Relaxed structures from a DFT study of these cases:
- bis(cyclopentadienyl)ruthenium adsorbed on a full inhibitor layer of butanal (bound by butanal → C4H7O* + ½ H2; 3.8 per nm²) on bare Ru(0001)
- the reaction RuCp2 → C10H9Ru* + H* (by C-H scission; RuCp2 = bis(cyclopentadienyl)ruthenium) at a full inhibitor layer of butanal (bound by butanal → C4H7O* + ½ H2; 3.8 per nm²) on bare Ru(0001)
- bis(cyclopentadienyl)ruthenium adsorbed on a full inhibitor layer of butanal (bound by butanal → C4H7O* + ½ H2; 3.8 per nm²), less one molecule per cell, on bare Ru(0001)
- the reaction RuCp2 → C10H9Ru* + H* (by C-H scission; RuCp2 = bis(cyclopentadienyl)ruthenium) at a full inhibitor layer of butanal (bound by butanal → C4H7O* + ½ H2; 3.8 per nm²), less one molecule per cell, on bare Ru(0001)

They can include metastable forms and reference structures, such as a clean host or a free molecule. Learned potentials proposed many of the starting structures, and made any amorphous part.

A slab (C30H45O5Ru101), relaxed in r2SCAN+rVV10 with the first 50 atoms held:
181
Lattice="13.485 0 0 -6.7425 11.6784 0 0 0 27.5" pbc="T T F"
Ru 0 1.557 6
Ru 2.697 1.557 6
Ru 5.394 1.557 6
Ru 8.091 1.557 6
Ru 10.788 1.557 6
Ru -1.349 3.893 6
Ru 1.348 3.893 6
Ru 4.045 3.893 6
Ru 6.742 3.893 6
Ru 9.439 3.893 6
Ru -2.697 6.229 6
Ru 0 6.229 6
Ru 2.697 6.229 6
Ru 5.394 6.229 6
Ru 8.091 6.229 6
Ru -4.046 8.564 6
Ru -1.349 8.564 6
Ru 1.348 8.564 6
Ru 4.045 8.564 6
Ru 6.742 8.564 6
Ru -5.394 10.9 6
Ru -2.697 10.9 6
Ru 0 10.9 6
Ru 2.697 10.9 6
Ru 5.394 10.9 6
Ru 1.348 0.779 8.126
Ru 4.045 0.779 8.126
Ru 6.742 0.779 8.126
Ru 9.439 0.779 8.126
Ru 12.136 0.779 8.126
Ru 0 3.114 8.126
Ru 2.697 3.114 8.126
Ru 5.394 3.114 8.126
Ru 8.091 3.114 8.126
Ru 10.788 3.114 8.126
Ru -1.349 5.45 8.126
Ru 1.348 5.45 8.126
Ru 4.045 5.45 8.126
Ru 6.742 5.45 8.126
Ru 9.439 5.45 8.126
Ru -2.697 7.786 8.126
Ru 0 7.786 8.126
Ru 2.697 7.786 8.126
Ru 5.394 7.786 8.126
Ru 8.091 7.786 8.126
Ru -4.046 10.121 8.126
Ru -1.349 10.121 8.126
Ru 1.348 10.121 8.126
Ru 4.045 10.121 8.126
Ru 6.742 10.121 8.126
Ru 5.388 1.555 10.23
Ru 8.089 1.56 10.246
Ru 10.784 1.571 10.226
Ru 1.347 3.893 10.239
Ru 6.732 3.889 10.238
Ru 2.684 6.231 10.242
Ru 5.389 6.227 10.238
Ru 8.091 6.235 10.242
Ru 6.759 8.547 10.249
Ru -1.36 8.555 10.239
Ru 1.351 8.562 10.246
Ru 4.05 8.561 10.236
Ru -0.01 10.898 10.242
Ru 2.69 10.908 10.243
Ru 5.394 10.891 10.225
Ru 2.694 1.545 10.256
Ru 0.005 1.563 10.262
Ru -1.357 3.889 10.273
Ru 4.047 3.877 10.258
Ru 9.449 3.887 10.258
Ru -2.703 6.237 10.274
Ru 0.003 6.219 10.251
Ru -4.048 8.555 10.281
Ru -5.397 10.891 10.273
Ru -2.705 10.901 10.266
Ru 12.145 0.772 12.25
Ru 4.1 10.137 12.242
Ru 1.342 0.745 12.285
Ru 6.737 0.77 12.261
Ru 2.686 3.103 12.297
Ru 5.382 3.059 12.316
Ru 8.056 3.148 12.29
Ru -1.36 5.43 12.286
Ru 4.031 5.438 12.257
Ru 1.354 5.45 12.311
Ru 6.687 5.47 12.348
Ru 0.049 7.772 12.298
Ru 2.718 7.793 12.296
Ru 8.102 7.775 12.317
Ru -4.072 10.096 12.302
Ru -1.309 10.114 12.29
Ru 1.37 10.132 12.264
Ru 6.708 10.13 12.325
Ru 4.013 0.747 12.43
Ru 9.398 0.734 12.359
Ru 0.011 3.096 12.372
Ru 10.79 3.05 12.368
Ru 9.437 5.473 12.397
Ru -2.655 7.766 12.41
Ru 5.333 7.777 12.385
H 0.012 8.022 14.115
C -1.065 8.553 14.113
O 5.124 10.029 14.1
C 1.271 3.877 14.241
C 4.124 7.784 14.242
H 3.125 8.325 14.155
C 10.424 1.124 14.302
H 2.285 3.354 14.29
C 7.851 3.843 14.345
O 1.313 5.184 14.35
O -1.034 9.84 14.329
C 5.04 1.09 14.354
O 5.416 2.416 14.391
O 10.676 2.429 14.353
C 6.73 4.811 14.39
C 7.275 6.136 14.415
C 5.214 8.713 14.378
H 11.286 0.444 14.458
C 9.131 0.552 14.523
C 9.066 4.652 14.484
H -0.883 5.911 14.479
C 8.722 6.026 14.49
H 1.502 10.239 14.476
H 5.837 0.382 14.615
C 3.677 0.756 14.602
C 0.133 3.082 14.566
H 5.668 4.606 14.631
C -2.099 7.683 14.578
H -3.274 10.286 14.642
H 1.077 1.157 14.683
H 3.674 5.701 14.683
H 7.817 2.838 14.832
H 6.762 6.983 14.824
H 8.364 1.249 14.853
H 3.11 1.633 14.906
H 9.968 4.216 14.873
H 9.324 6.812 14.907
H -0.711 3.648 14.953
H 5.999 8.486 15.103
H 3.142 10.318 15.126
C 2.192 10.851 15.105
H -0.582 1.178 15.222
C 0.343 1.754 15.245
C -1.625 6.373 15.16
C 4.016 6.614 15.2
H -2.849 8.207 15.175
C -3.554 11.157 15.249
H -2.441 5.668 15.273
H -4.647 11.177 15.268
H 4.995 6.391 15.628
H 2.041 7.129 15.892
Ru 6.315 3.296 16.061
C 3.023 6.918 16.317
H -0.113 7.267 16.444
C -0.94 6.558 16.516
C 1.567 10.892 16.496
H 0.613 11.423 16.472
H -1.936 10.792 16.638
C 0.808 1.911 16.693
H 1.754 2.459 16.741
C -3.016 10.948 16.664
H -0.54 5.611 16.885
H 3.349 7.786 16.898
H 1.382 9.883 16.874
H 2.911 6.066 16.991
H -3.472 10.071 17.13
H 0.95 0.94 17.173
H 2.229 11.405 17.199
H 3.51 0.136 17.296
H 0.071 2.472 17.273
H -1.65 6.946 17.252
H 5.778 0.972 17.672
C 6.005 2.024 17.735
H 3.975 2.994 17.729
H 8.245 2.055 17.76
C 7.314 2.601 17.797
C 5.049 3.093 17.756
C 5.787 4.324 17.837
H 5.355 5.315 17.839
C 7.182 4.025 17.882
H 7.99 4.739 17.928
